Relaxed point defects in CaBe2P2 (P-3m1)

Each is one defect in a periodic cell, named by the atoms that it adds and removes. Nearby atoms may have rearranged, and its site needn't be the most stable one. Unless it was free, the lattice is the bulk crystal's, which may come from another functional.

One P vacancy (Be24Ca12P23, charge +2, atomic moments summing to 0.3 μB), relaxed in r2SCAN+rVV10:
59
Lattice="7.4686 0 -6.5871 -3.7343 6.468 -6.5871 3.7343 6.468 6.5871" pbc="T T T"
Be 1.876 5.357 -9.08
Be 5.584 5.359 -9.075
Be 3.731 8.62 -9.02
P 3.733 4.299 -8.454
P 1.899 7.561 -8.519
P 5.567 7.565 -8.516
Ca 5.574 3.245 -6.614
Ca 0.006 6.461 -6.604
Ca 3.735 6.453 -6.586
Ca 5.62 9.703 -6.588
P 3.735 2.155 -4.723
P -1.855 5.384 -4.725
P 1.878 5.38 -4.724
P 5.602 5.391 -4.733
P -0.002 8.632 -4.735
P 3.736 8.63 -4.741
P 7.477 8.636 -4.725
P 5.61 11.858 -4.733
Be 0.04 4.291 -4.1
Be 3.739 4.311 -4.081
Be 1.893 7.53 -4.106
Be 5.608 7.585 -4.106
Be 3.707 10.764 -4.102
Be 7.477 10.781 -4.085
Be 5.298 0.901 -4
Be 7.472 4.679 -3.999
Be -1.554 7.367 -3.999
Be -0.003 2.155 -2.49
Be 3.716 2.183 -2.489
Be 1.854 5.399 -2.492
Be 5.565 5.397 -2.49
Be 9.368 5.392 -2.485
Be 3.729 8.625 -2.507
Be 7.461 8.61 -2.493
Be 0.016 8.652 -2.492
Be 1.88 11.862 -2.493
P 1.872 1.087 -1.86
P -0.009 4.31 -1.859
P 3.724 4.32 -1.866
P 7.47 4.277 -1.933
P 5.597 7.539 -1.888
P 9.338 7.54 -1.861
P 1.856 7.554 -1.89
P 0.008 10.788 -1.864
P 3.741 10.783 -1.886
Ca 1.888 3.255 -0.028
Ca 5.594 3.252 0
Ca 0.002 6.478 -0.017
Ca 3.739 6.488 -0.015
Ca 7.451 6.467 -0.011
Ca 1.884 9.695 -0.015
Ca 5.59 9.692 -0.015
Ca 0.015 12.913 -0.024
P 1.876 5.4 1.86
P 5.588 5.388 1.866
P 3.741 8.623 1.873
Be 3.736 4.318 2.507
Be 5.568 7.534 2.494
Be 1.871 7.578 2.488

One interstitial P atom (Be24Ca12P25, charge +1), loosely relaxed in r2SCAN+rVV10:
61
Lattice="7.4686 0 -6.5871 -3.7343 6.468 -6.5871 3.7343 6.468 6.5871" pbc="T T T"
Be 1.814 5.215 -9.08
Be 5.612 5.308 -9.052
Be 3.689 7.93 -9.139
P 1.775 7.313 -8.454
P 3.744 4.27 -8.43
P 5.619 7.462 -8.438
Ca 1.86 3.25 -6.567
Ca -0.04 6.409 -6.571
Ca 3.686 6.447 -6.57
Ca 5.578 9.667 -6.638
Ca 5.665 3.275 -6.455
P 3.677 8.67 -4.766
P 7.557 1.831 -4.676
P 3.75 2.157 -4.689
P -1.852 5.338 -4.7
P 1.86 5.385 -4.695
P 5.542 5.647 -4.717
P 0.013 8.611 -4.749
P 7.47 8.653 -4.728
P 5.558 11.754 -4.749
Be 5.526 0.863 -4.099
Be 0.023 4.283 -4.076
Be 3.745 4.358 -4.079
Be 1.875 7.547 -4.121
Be 5.539 7.735 -4.124
Be 3.668 10.762 -4.122
Be 7.473 10.764 -4.08
Be 7.46 5.041 -4.047
Be -1.723 7.413 -4.048
P 6.595 3.242 -3.375
Be 9.459 5.509 -2.569
Be 3.709 2.108 -2.482
Be 0.007 2.163 -2.467
Be 1.844 5.381 -2.472
Be 5.521 5.582 -2.488
Be -0.01 8.606 -2.536
Be 3.667 8.636 -2.522
Be 7.468 8.63 -2.492
Be 1.859 11.835 -2.516
P 1.851 1.053 -1.863
P 3.739 4.321 -1.869
P 7.536 4.563 -1.948
P 1.844 7.534 -1.896
P 5.563 7.64 -1.878
P -0.012 10.748 -1.91
P 3.675 10.728 -1.885
P 0.008 4.287 -1.827
P 9.347 7.586 -1.85
Ca 5.627 3.205 -0.113
Ca -0.026 12.832 -0.057
Ca 1.877 3.219 0.008
Ca 0.015 6.489 -0.025
Ca 3.751 6.518 -0.034
Ca 7.441 6.545 0.036
Ca 1.865 9.673 -0.004
P 5.576 5.389 1.836
P 1.917 5.467 1.817
P 3.752 8.638 1.885
Be 3.745 4.298 2.464
Be 5.575 7.533 2.494
Be 1.893 7.612 2.5

One interstitial P atom (Be24Ca12P25, charge +3), loosely relaxed in r2SCAN+rVV10:
61
Lattice="7.4686 0 -6.5871 -3.7343 6.468 -6.5871 3.7343 6.468 6.5871" pbc="T T T"
Be 1.888 5.289 -9.171
Be 5.625 5.329 -9.103
Be 3.954 8.461 -8.98
P 3.746 4.301 -8.486
P 1.891 7.541 -8.536
P 5.7 7.469 -8.435
Ca 5.611 3.22 -6.666
Ca 1.872 3.256 -6.614
Ca 3.764 6.431 -6.596
Ca -0.011 6.451 -6.597
Ca 5.663 9.634 -6.605
Ca 1.869 9.688 -6.559
P 1.87 5.399 -4.752
P 3.767 8.601 -4.754
P 5.614 11.772 -4.787
P 3.753 2.131 -4.709
P 7.489 2.157 -4.67
P -1.85 5.383 -4.734
P 5.648 5.377 -4.716
P 0.01 8.609 -4.741
P 7.512 8.607 -4.743
Be 5.535 0.857 -4.202
Be 7.672 4.469 -4.212
Be 0.03 4.299 -4.114
Be 3.666 4.353 -4.144
Be 1.9 7.54 -4.118
Be 5.648 7.601 -4.087
Be 3.736 10.749 -4.125
Be 7.515 10.752 -4.123
Be -1.745 7.469 -4.034
P 5.852 3.117 -3.325
Be 9.456 5.411 -2.588
Be -0.005 2.148 -2.511
Be 3.583 2.121 -2.47
Be 1.839 5.417 -2.536
Be 5.54 5.521 -2.469
Be 0.055 8.616 -2.513
Be 3.745 8.63 -2.523
Be 7.493 8.61 -2.522
Be 1.885 11.832 -2.515
P 7.481 4.261 -1.969
P 1.833 1.047 -1.86
P 0.024 4.289 -1.882
P 3.73 4.314 -1.9
P 1.898 7.546 -1.901
P 9.335 7.514 -1.894
P 5.623 7.582 -1.884
P 0.018 10.751 -1.901
P 3.753 10.79 -1.9
Ca 1.895 3.232 -0.034
Ca 7.469 6.45 -0.036
Ca 0.089 6.46 -0.021
Ca 3.779 6.506 -0.03
Ca 1.896 9.691 -0.025
Ca 0.002 12.883 -0.04
P 1.982 5.421 1.811
P 5.632 5.379 1.846
P 3.77 8.63 1.861
Be 3.796 4.282 2.471
Be 5.555 7.495 2.516
Be 1.911 7.575 2.467

One interstitial P atom (Be24Ca12P25, charge -1), loosely relaxed in r2SCAN+rVV10:
61
Lattice="7.4686 0 -6.5871 -3.7343 6.468 -6.5871 3.7343 6.468 6.5871" pbc="T T T"
P 4.14 7.682 -10.526
Be 5.623 5.376 -9.083
Be 1.777 5.461 -9.128
Be 3.758 8.564 -8.736
P 3.634 4.4 -8.569
P 1.784 7.58 -8.43
P 5.729 7.498 -8.274
Ca 5.359 3.37 -6.835
Ca -0.025 6.456 -6.594
Ca 3.725 6.495 -6.582
Ca 5.612 9.731 -6.585
Ca 7.451 0.12 -6.5
P 7.056 2.639 -5.172
P 5.548 11.88 -4.753
P 3.653 2.169 -4.74
P -1.709 5.261 -4.714
P 1.891 5.39 -4.746
P 5.549 5.499 -4.73
P 0.094 8.625 -4.682
P 7.478 8.643 -4.746
P 3.74 8.656 -4.739
Be 5.549 1.144 -4.16
Be 7.39 4.49 -4.155
Be 7.488 10.818 -4.17
Be 0.086 4.203 -4.134
Be 3.73 4.331 -4.121
Be 1.938 7.558 -4.115
Be 5.585 7.616 -4.143
Be 3.705 10.786 -4.149
Be -1.351 7.259 -3.924
Be -0.022 2.145 -2.498
Be 3.685 2.188 -2.504
Be 1.846 5.394 -2.517
Be 5.569 5.389 -2.522
Be 9.319 5.393 -2.484
Be 3.724 8.631 -2.513
Be 7.432 8.642 -2.544
Be 1.836 11.874 -2.491
Be 0.032 8.656 -2.432
P 1.841 1.082 -1.874
P 0.008 4.297 -1.912
P 3.707 4.325 -1.884
P 7.457 4.295 -1.924
P 1.882 7.548 -1.879
P 5.587 7.558 -1.897
P 9.305 7.561 -1.907
P 3.699 10.793 -1.901
P -0.01 10.818 -1.839
Ca 1.861 3.221 0.023
Ca 5.59 3.259 -0.015
Ca 0.067 6.405 0.048
Ca 3.743 6.457 -0.019
Ca 7.454 6.476 -0.027
Ca 1.88 9.7 -0.011
Ca 5.562 9.716 -0.035
P 3.748 8.573 1.845
P 1.899 5.402 1.881
P 5.586 5.386 1.86
Be 3.75 4.321 2.533
Be 5.569 7.536 2.465
Be 1.879 7.563 2.47

One interstitial P atom (Be24Ca12P25, charge -3), loosely relaxed in r2SCAN+rVV10:
61
Lattice="7.4686 0 -6.5871 -3.7343 6.468 -6.5871 3.7343 6.468 6.5871" pbc="T T T"
P 3.811 6.455 -10.606
Be 1.824 5.387 -9.11
Be 5.574 5.39 -9.126
Be 3.731 8.617 -9.136
P 3.706 4.26 -8.403
P 1.818 7.569 -8.42
P 5.659 7.582 -8.382
Ca 5.598 3.267 -6.574
Ca 0.041 6.438 -6.588
Ca 3.732 6.473 -6.596
Ca 5.554 9.708 -6.577
P 3.743 2.153 -4.678
P 7.44 2.503 -4.709
P -1.497 5.217 -4.71
P 1.994 5.359 -4.698
P 5.601 5.481 -4.712
P -0.011 8.61 -4.683
P 3.66 8.574 -4.722
P 7.452 8.65 -4.683
P 5.294 11.714 -4.705
Be 5.692 1.054 -4.076
Be 0.25 4.196 -4.124
Be 3.82 4.327 -4.099
Be 7.467 4.543 -4.138
Be 1.859 7.507 -4.102
Be 5.563 7.591 -4.103
Be 3.532 10.68 -4.136
Be 7.313 10.834 -4.057
Be -1.775 7.366 -4.036
Be 0.004 2.153 -2.463
Be 3.711 2.154 -2.461
Be 1.878 5.365 -2.478
Be 5.599 5.4 -2.483
Be 9.305 5.419 -2.465
Be 3.698 8.614 -2.49
Be 7.456 8.618 -2.451
Be 1.828 11.842 -2.472
Be 0 8.633 -2.448
P 1.865 1.067 -1.857
P 0.025 4.302 -1.871
P 3.744 4.318 -1.861
P 7.454 4.344 -1.871
P 1.871 7.527 -1.865
P 5.57 7.552 -1.867
P 9.327 7.564 -1.852
P -0.027 10.787 -1.856
P 3.684 10.753 -1.879
Ca 0.011 0.013 -0.018
Ca 1.87 3.248 0.038
Ca 5.589 3.238 -0.004
Ca 0.008 6.468 0.004
Ca 3.735 6.468 0.008
Ca 7.43 6.478 0.028
Ca 1.888 9.684 0.045
Ca 5.582 9.695 0.009
P 5.506 5.36 1.872
P 1.887 5.5 1.903
P 3.796 8.573 1.885
Be 3.686 4.32 2.504
Be 5.61 7.504 2.502
Be 1.911 7.613 2.509

One interstitial P atom (Be24Ca12P25, charge +2, atomic moments summing to 0.5 μB), loosely relaxed in r2SCAN+rVV10:
61
Lattice="7.4686 0 -6.5871 -3.7343 6.468 -6.5871 3.7343 6.468 6.5871" pbc="T T T"
Be 3.77 7.9 -9.167
Be 1.853 5.225 -9.128
Be 5.634 5.292 -9.083
P 3.753 4.267 -8.47
P 1.825 7.369 -8.483
P 5.662 7.441 -8.451
Ca 5.638 3.236 -6.571
Ca 1.863 3.253 -6.592
Ca -0.007 6.411 -6.588
Ca 3.717 6.419 -6.586
Ca 5.62 9.647 -6.641
P 0.031 8.605 -4.761
P 3.729 8.625 -4.776
P 5.582 11.755 -4.779
P 7.522 1.934 -4.684
P 3.752 2.145 -4.715
P -1.845 5.358 -4.727
P 1.879 5.378 -4.717
P 5.6 5.524 -4.732
P 7.498 8.63 -4.747
Be 5.51 0.859 -4.148
Be 0.038 4.283 -4.099
Be 3.724 4.32 -4.09
Be 7.556 4.995 -4.06
Be -1.707 7.442 -4.065
Be 1.902 7.529 -4.13
Be 5.604 7.68 -4.113
Be 3.704 10.747 -4.138
Be 7.493 10.758 -4.115
P 6.424 3.227 -3.334
Be 9.493 5.463 -2.586
Be 0.022 2.145 -2.494
Be 3.699 2.122 -2.506
Be 1.854 5.389 -2.496
Be 5.505 5.569 -2.478
Be 0.027 8.605 -2.549
Be 3.702 8.634 -2.533
Be 7.487 8.612 -2.515
Be 1.884 11.836 -2.528
P 7.523 4.483 -1.969
P 1.869 1.051 -1.875
P 0.024 4.273 -1.855
P 3.741 4.321 -1.878
P 1.87 7.538 -1.909
P 9.353 7.543 -1.877
P 5.588 7.625 -1.893
P 0.016 10.74 -1.917
P 3.712 10.745 -1.905
Ca 5.621 3.206 -0.068
Ca -0.013 12.84 -0.066
Ca 1.897 3.222 -0.02
Ca 0.058 6.472 -0.046
Ca 3.764 6.516 -0.048
Ca 7.45 6.512 0.009
Ca 1.898 9.667 -0.024
P 5.602 5.376 1.827
P 1.965 5.453 1.8
P 3.766 8.63 1.867
Be 3.784 4.281 2.46
Be 5.586 7.521 2.483
Be 1.916 7.604 2.474

One interstitial Ca atom (Be24Ca13P24, charge +1, atomic moments summing to 0.4 μB), loosely relaxed in r2SCAN+rVV10:
61
Lattice="7.4686 0 -6.5871 -3.7343 6.468 -6.5871 3.7343 6.468 6.5871" pbc="T T T"
Ca 3.732 6.468 -9.882
Be 1.616 5.26 -9.027
Be 5.839 5.319 -9.038
Be 3.789 8.867 -9.04
P 3.69 4.224 -8.469
P 1.772 7.573 -8.474
P 5.701 7.598 -8.469
Ca 5.604 3.235 -6.588
Ca 0.002 6.47 -6.589
Ca 3.727 6.467 -6.553
Ca 5.602 9.701 -6.588
P 3.656 2.2 -4.741
P 7.51 2.248 -4.708
P -1.773 5.362 -4.704
P 1.882 5.384 -4.731
P 5.607 5.386 -4.733
P 7.457 8.531 -4.735
P 3.739 8.613 -4.73
P 0.103 8.671 -4.741
P 5.496 11.805 -4.709
Be -1.621 7.676 -4.151
Be 5.361 1.147 -4.139
Be 0.086 4.274 -4.09
Be 3.738 4.336 -4.104
Be 7.497 4.398 -4.094
Be 1.906 7.53 -4.108
Be 5.582 7.523 -4.102
Be 7.411 10.539 -4.137
Be 3.659 10.742 -4.085
Be -0.008 2.131 -2.484
Be 3.646 2.193 -2.5
Be 1.889 5.393 -2.5
Be 5.577 5.403 -2.501
Be 9.352 5.412 -2.487
Be 7.437 8.54 -2.495
Be 3.713 8.593 -2.496
Be 0.07 8.661 -2.505
Be 1.825 11.875 -2.481
P 1.849 1.084 -1.858
P 3.737 4.322 -1.881
P 7.477 4.406 -1.854
P 1.875 7.533 -1.879
P 5.574 7.534 -1.88
P 9.326 7.549 -1.857
P -0.008 10.79 -1.86
P 0.075 4.267 -1.849
P 3.628 10.733 -1.849
Ca 1.918 3.228 0.014
Ca 5.62 3.256 -0.016
Ca 0.03 6.435 -0.009
Ca 3.733 6.471 -0.002
Ca 7.432 6.501 0.005
Ca 1.839 9.671 0.014
Ca 5.546 9.709 -0.016
P 1.892 5.402 1.878
P 5.59 5.403 1.877
P 3.727 8.613 1.88
Be 3.753 4.342 2.493
Be 1.886 7.533 2.499
Be 5.576 7.544 2.498
Ca 3.735 6.473 6.552

P in place of one Ca atom (Be24Ca11P25, charge +1), loosely relaxed in r2SCAN+rVV10:
60
Lattice="7.4686 0 -6.5871 -3.7343 6.468 -6.5871 3.7343 6.468 6.5871" pbc="T T T"
P 3.755 6.487 -12.329
Be 1.917 5.41 -9.087
Be 5.556 5.415 -9.07
Be 3.731 8.576 -9.077
P 3.735 4.298 -8.441
P 1.852 7.545 -8.441
P 5.612 7.559 -8.443
Ca 5.644 3.182 -6.639
Ca -0.057 6.462 -6.636
Ca 3.734 6.456 -6.609
Ca 5.638 9.758 -6.634
P 3.742 2.157 -4.753
P 1.873 5.389 -4.761
P 5.611 5.392 -4.763
P -0.001 8.624 -4.758
P 3.741 8.627 -4.762
P 7.477 8.624 -4.751
P 5.746 11.945 -4.752
P 7.477 2.056 -4.727
P -1.963 5.438 -4.727
Be 0.192 4.202 -4.085
Be 3.758 4.299 -4.124
Be 7.489 4.538 -4.077
Be 1.85 7.54 -4.124
Be 5.616 7.565 -4.123
Be 3.505 10.662 -4.061
Be 5.534 1.147 -4.017
Be -1.784 7.588 -4.015
Be 7.484 10.688 -4.016
Be -0.016 2.111 -2.497
Be 3.676 2.142 -2.511
Be 1.866 5.408 -2.519
Be 5.581 5.383 -2.52
Be 9.38 5.402 -2.499
Be 3.752 8.606 -2.517
Be 7.51 8.579 -2.506
Be 0.015 8.679 -2.513
Be 1.831 11.896 -2.496
P 1.832 1.076 -1.888
P -0.027 4.331 -1.943
P 3.72 4.308 -1.907
P 7.469 4.29 -1.941
P 5.615 7.534 -1.905
P 9.36 7.515 -1.887
P 1.871 7.561 -1.909
P 0.009 10.812 -1.891
P 3.762 10.79 -1.946
Ca 1.838 3.205 -0.06
Ca 7.511 6.463 -0.053
Ca 1.851 9.737 -0.057
Ca 5.586 3.257 -0.034
Ca 0.013 6.47 -0.034
Ca 3.737 6.464 -0.048
Ca 5.605 9.7 -0.03
P 1.876 5.388 1.824
P 5.603 5.402 1.829
P 3.736 8.623 1.827
Be 3.719 4.299 2.496
Be 1.863 7.561 2.491
Be 5.624 7.552 2.489

P in place of one Ca atom (Be24Ca11P25, charge -1), loosely relaxed in r2SCAN+rVV10:
60
Lattice="7.4686 0 -6.5871 -3.7343 6.468 -6.5871 3.7343 6.468 6.5871" pbc="T T T"
Be 1.847 5.361 -9.067
Be 5.605 5.419 -9.089
Be 3.715 8.644 -8.968
P 3.761 4.314 -8.415
P 1.817 7.51 -8.397
P 5.6 7.554 -8.4
Ca 5.729 3.136 -6.565
Ca 1.891 3.246 -6.58
Ca -0.067 6.412 -6.558
Ca 3.747 6.455 -6.565
Ca 7.462 6.467 -6.575
Ca 1.852 9.68 -6.569
Ca 5.662 9.765 -6.564
P 3.747 2.137 -4.692
P -1.892 5.409 -4.706
P 1.873 5.391 -4.715
P 5.609 5.358 -4.693
P -0.009 8.576 -4.742
P 3.762 8.619 -4.701
P 7.487 8.611 -4.684
P 5.639 11.856 -4.679
P 7.473 2.17 -4.524
Be 5.657 1.043 -4.065
Be 3.732 4.302 -4.09
Be -0.035 4.367 -4.11
Be -1.892 7.529 -4.078
Be 1.872 7.547 -4.1
Be 5.616 7.521 -4.089
Be 3.783 10.791 -4.084
Be 7.491 10.814 -4.094
Be 7.481 4.293 -4.032
Be 3.779 2.204 -2.493
Be -0.017 2.303 -2.545
Be 9.327 5.26 -2.533
Be 1.873 5.411 -2.491
Be 5.616 5.37 -2.463
Be -0.026 8.619 -2.507
Be 3.748 8.609 -2.471
Be 7.438 8.707 -2.485
Be 1.856 11.723 -2.54
P 1.851 0.927 -1.962
P 9.342 7.414 -1.969
P 3.72 4.301 -1.851
P 0.007 4.374 -1.881
P 1.871 7.55 -1.862
P -0.01 10.735 -1.92
P 3.735 10.733 -1.851
P 7.46 4.312 -1.794
P 5.644 7.533 -1.844
P -0.005 0.923 -0.746
Ca 1.765 3.115 0.007
Ca 3.737 6.437 -0.008
Ca 1.796 9.773 0
Ca 7.553 6.438 0.052
P 1.874 5.348 1.83
P 5.606 5.365 1.836
P 3.729 8.634 1.844
Be 1.902 7.508 2.404
Be 5.576 7.524 2.417
Be 3.737 4.253 2.472

P in place of one Ca atom (Be24Ca11P25, charge -3), loosely relaxed in r2SCAN+rVV10:
60
Lattice="7.4686 0 -6.5871 -3.7343 6.468 -6.5871 3.7343 6.468 6.5871" pbc="T T T"
Be 3.709 8.639 -9.082
Be 1.789 5.371 -9.022
Be 5.597 5.397 -8.958
P 3.713 4.298 -8.407
P 1.834 7.549 -8.42
P 5.578 7.572 -8.392
Ca 5.666 3.149 -6.613
Ca 1.853 3.247 -6.587
Ca -0.199 6.445 -6.55
Ca 3.704 6.493 -6.584
Ca 7.434 6.493 -6.595
Ca 5.72 9.896 -6.589
P 3.779 2.193 -4.78
P 7.482 2.137 -4.692
P 1.849 5.406 -4.718
P 5.608 5.391 -4.732
P 7.444 8.642 -4.722
P -0.003 8.651 -4.725
P 3.748 8.658 -4.724
P 5.554 11.88 -4.594
P -1.845 5.406 -4.521
Be 7.455 10.84 -4.164
Be 5.635 1.072 -4.097
Be -0.009 4.309 -4.066
Be 3.741 4.325 -4.131
Be 7.496 4.281 -4.12
Be -1.878 7.557 -4.065
Be 1.876 7.577 -4.121
Be 5.604 7.564 -4.115
Be 3.698 10.851 -4.059
Be 9.268 5.403 -2.599
Be 0.012 2.112 -2.483
Be 3.742 2.163 -2.549
Be 1.849 5.375 -2.477
Be 5.589 5.4 -2.49
Be -0.031 8.554 -2.484
Be 3.713 8.637 -2.496
Be 7.494 8.626 -2.499
P -0.117 10.717 -2.147
P 1.915 1.141 -1.985
P 3.727 4.312 -1.894
P 7.452 4.336 -1.891
P 1.853 7.527 -1.891
P 9.344 7.527 -1.941
P 5.6 7.552 -1.885
Be 1.743 11.914 -1.922
P 0.012 4.304 -1.823
P 3.657 10.76 -1.821
P 0.398 11.814 -0.276
Ca 1.847 3.139 -0.019
Ca 5.613 3.258 -0.011
Ca 3.764 6.476 -0.033
Ca 7.582 6.469 -0.02
Ca 1.866 9.665 0.051
P 5.642 5.443 1.727
P 1.851 5.41 1.754
P 3.756 8.631 1.863
Be 3.784 4.428 2.303
Be 5.661 7.551 2.421
Be 1.851 7.567 2.457

P in place of one Ca atom (Be24Ca11P25, charge -2, atomic moments summing to 0.5 μB), loosely relaxed in r2SCAN+rVV10:
60
Lattice="7.4686 0 -6.5871 -3.7343 6.468 -6.5871 3.7343 6.468 6.5871" pbc="T T T"
Be 1.849 5.364 -9.06
Be 3.707 8.635 -9.07
Be 5.623 5.386 -8.957
P 3.729 4.298 -8.4
P 1.834 7.535 -8.42
P 5.587 7.572 -8.389
Ca 5.653 3.145 -6.586
Ca 1.864 3.234 -6.578
Ca -0.215 6.416 -6.588
Ca 3.711 6.476 -6.578
Ca 7.438 6.488 -6.579
Ca 1.859 9.692 -6.583
Ca 5.658 9.84 -6.587
P 7.471 2.133 -4.678
P 3.753 2.178 -4.738
P 1.844 5.403 -4.705
P 5.6 5.384 -4.714
P -0.012 8.626 -4.705
P 3.744 8.641 -4.726
P 7.443 8.657 -4.738
P 5.606 11.881 -4.661
P -1.853 5.384 -4.521
Be 5.628 1.067 -4.093
Be 3.728 4.326 -4.104
Be 7.474 4.274 -4.096
Be -1.899 7.532 -4.065
Be 1.871 7.562 -4.103
Be 5.606 7.555 -4.11
Be 3.768 10.813 -4.084
Be 7.465 10.828 -4.086
Be -0.013 4.317 -4.045
Be 9.209 5.42 -2.569
Be -0.027 2.14 -2.492
Be 3.755 2.172 -2.519
Be 1.842 5.376 -2.464
Be 5.577 5.393 -2.476
Be -0.009 8.54 -2.473
Be 3.735 8.619 -2.497
Be 7.485 8.63 -2.5
Be 1.895 11.874 -2.412
P -0.162 10.747 -2.076
P 1.866 1.155 -1.954
P 3.715 4.313 -1.861
P 7.42 4.33 -1.858
P 1.864 7.542 -1.867
P 5.601 7.544 -1.872
P 9.318 7.539 -1.928
P 3.734 10.742 -1.861
P 0.013 4.301 -1.803
P 0.585 12.088 -0.542
Ca 1.83 3.144 0.014
Ca 3.745 6.486 -0.009
Ca 7.559 6.493 -0.002
Ca 1.854 9.768 0.023
P 1.848 5.4 1.798
P 5.627 5.417 1.843
P 3.73 8.638 1.854
Be 3.75 4.369 2.349
Be 5.615 7.577 2.444
Be 1.841 7.574 2.465

P in place of one Be atom (Be23Ca12P25, charge +2, atomic moments summing to 0.5 μB), loosely relaxed in r2SCAN+rVV10:
60
Lattice="7.4686 0 -6.5871 -3.7343 6.468 -6.5871 3.7343 6.468 6.5871" pbc="T T T"
Be 1.884 5.309 -9.107
Be 5.563 5.319 -9.103
P 3.714 8.615 -9.034
P 3.726 4.295 -8.452
P 1.842 7.534 -8.473
P 5.607 7.533 -8.473
Ca 5.596 3.227 -6.588
Ca -0.013 6.452 -6.557
Ca 7.483 6.477 -6.559
Ca 3.73 6.428 -6.533
Ca 5.642 9.707 -6.533
P 3.72 2.16 -4.718
P 7.479 2.158 -4.659
P -1.858 5.371 -4.719
P 1.871 5.376 -4.711
P 5.608 5.4 -4.726
P 0.013 8.619 -4.726
P 3.737 8.624 -4.736
P 7.484 8.631 -4.711
P 5.595 11.854 -4.725
Be 5.498 1.024 -4.169
Be 7.488 4.434 -4.168
Be -1.76 7.486 -4.17
Be 0.019 4.296 -4.09
Be 3.739 4.315 -4.095
Be 1.886 7.533 -4.105
Be 5.612 7.568 -4.105
Be 3.719 10.773 -4.104
Be 7.476 10.778 -4.096
Be -0.003 2.157 -2.482
Be 3.672 2.218 -2.515
Be 1.839 5.399 -2.486
Be 5.524 5.399 -2.519
Be 9.403 5.397 -2.516
Be 3.728 8.626 -2.502
Be 7.464 8.6 -2.487
Be 0.031 8.677 -2.522
Be 1.877 11.87 -2.485
P 1.882 1.087 -1.852
P -0.019 4.327 -1.854
P 3.719 4.325 -1.865
P 7.466 4.336 -1.886
P 5.6 7.532 -1.88
P 9.323 7.521 -1.854
P 1.84 7.552 -1.88
P 0.006 10.782 -1.865
P 3.741 10.787 -1.877
Ca 0.009 0.003 -0.003
Ca 1.871 3.236 -0.002
Ca 3.737 6.494 -0.003
Ca 7.445 6.492 0.03
Ca 1.881 9.688 -0.003
Ca 5.59 9.684 -0.001
Ca 5.561 3.257 0.052
P 1.887 5.409 1.867
P 5.595 5.398 1.878
P 3.74 8.624 1.887
Be 3.743 4.317 2.494
Be 5.585 7.546 2.498
Be 1.88 7.567 2.497

Ca in place of one P atom (Be24Ca13P23, charge +1, atomic moments summing to 0.7 μB), loosely relaxed in r2SCAN+rVV10:
60
Lattice="7.4686 0 -6.5871 -3.7343 6.468 -6.5871 3.7343 6.468 6.5871" pbc="T T T"
Ca 3.777 7.41 -10.727
Be 1.869 5.382 -9.059
Be 5.599 5.362 -9.047
Be 3.733 8.962 -8.791
P 3.744 4.34 -8.463
P 5.59 7.627 -8.538
P 1.906 7.657 -8.537
Ca 0.024 6.514 -6.666
Ca 3.754 6.515 -6.596
Ca 5.584 9.738 -6.587
Ca 5.681 3.212 -6.532
P -1.821 5.386 -4.773
P 0.069 8.642 -4.772
P 7.47 8.656 -4.757
P 3.646 2.219 -4.731
P 1.882 5.402 -4.747
P 5.631 5.387 -4.696
P 3.753 8.651 -4.738
P 5.582 11.875 -4.742
Be 0.062 4.292 -4.121
Be 3.748 4.369 -4.078
Be 1.927 7.554 -4.138
Be 5.611 7.576 -4.115
Be 3.703 10.775 -4.126
Be 7.481 10.761 -4.082
Be 7.473 4.289 -3.964
Be 4.885 0.785 -3.882
Be -1.065 7.163 -3.866
Be -0.031 2.193 -2.524
Be 3.656 2.257 -2.494
Be 1.853 5.42 -2.507
Be 5.571 5.454 -2.487
Be 9.297 5.451 -2.536
Be 7.443 8.646 -2.523
Be 0.062 8.671 -2.519
Be 3.743 8.656 -2.516
Be 1.87 11.895 -2.544
P 1.857 1.123 -1.924
P -0.012 4.345 -1.896
P 3.704 4.353 -1.857
P 1.874 7.579 -1.904
P 5.583 7.597 -1.891
P 9.303 7.6 -1.925
P -0.01 10.769 -1.944
P 3.735 10.825 -1.907
P 7.462 4.492 -1.772
Ca 1.896 9.692 -0.053
Ca 1.785 3.214 0.02
Ca 5.627 3.295 0.005
Ca 0 6.479 -0.017
Ca 3.709 6.497 -0.009
Ca 7.446 6.582 0
Ca 5.565 9.738 -0.032
P 5.592 5.416 1.844
P 3.714 8.633 1.837
P 1.838 5.375 1.86
Be 3.727 4.345 2.443
Be 1.855 7.562 2.446
Be 5.531 7.576 2.446
Ca 3.713 6.419 6.266

Ca in place of one P atom (Be24Ca13P23, charge +3), loosely relaxed in r2SCAN+rVV10:
60
Lattice="7.4686 0 -6.5871 -3.7343 6.468 -6.5871 3.7343 6.468 6.5871" pbc="T T T"
Be 1.824 5.331 -9.09
Be 5.507 5.263 -9.078
Be 3.51 8.501 -8.673
P 5.5 7.527 -8.514
P 3.69 4.266 -8.449
P 1.765 7.487 -8.441
Ca 7.427 6.455 -6.654
Ca 5.569 3.204 -6.601
Ca -0.069 6.402 -6.635
Ca 3.673 6.424 -6.576
Ca 5.59 9.721 -6.553
P 5.557 5.438 -4.767
P -0.024 8.595 -4.762
P 3.699 8.635 -4.763
P 3.741 2.145 -4.729
P -1.86 5.294 -4.734
P 1.842 5.365 -4.749
P 7.455 8.615 -4.746
P 5.602 11.868 -4.713
Be 5.554 1.05 -4.056
Ca 8.589 2.847 -4.08
Be 0.027 4.229 -4.147
Be 3.713 4.29 -4.138
Be 1.904 7.502 -4.131
Be 5.556 7.607 -4.138
Be 3.714 10.762 -4.116
Be 7.431 10.752 -4.076
Be -1.161 7.016 -3.852
Be 7.392 5.27 -3.842
Be -0.037 2.109 -2.532
Be 3.689 2.132 -2.548
Be 1.814 5.388 -2.547
Be 5.484 5.421 -2.516
Be 3.693 8.621 -2.533
Be 7.425 8.598 -2.51
Be 0.002 8.655 -2.457
Be 1.863 11.836 -2.522
Be 9.37 5.399 -2.444
P 1.832 1.043 -1.907
P -0.057 4.281 -1.904
P 3.725 4.325 -1.94
P 7.406 4.274 -1.931
P 1.814 7.534 -1.918
P 5.564 7.534 -1.907
P 9.3 7.516 -1.894
P 3.696 10.749 -1.899
P -0.032 10.772 -1.87
Ca 1.95 3.281 -0.343
Ca 3.725 6.485 -0.057
Ca 5.556 3.241 0.005
Ca 7.448 6.463 0.006
Ca 11.175 6.465 0.008
Ca 1.862 9.658 -0.031
Ca 5.577 9.671 -0.023
P 1.856 5.418 1.817
P 5.571 5.376 1.842
P 3.734 8.586 1.837
Be 3.776 4.349 2.524
Be 5.572 7.537 2.453
Be 1.86 7.605 2.47
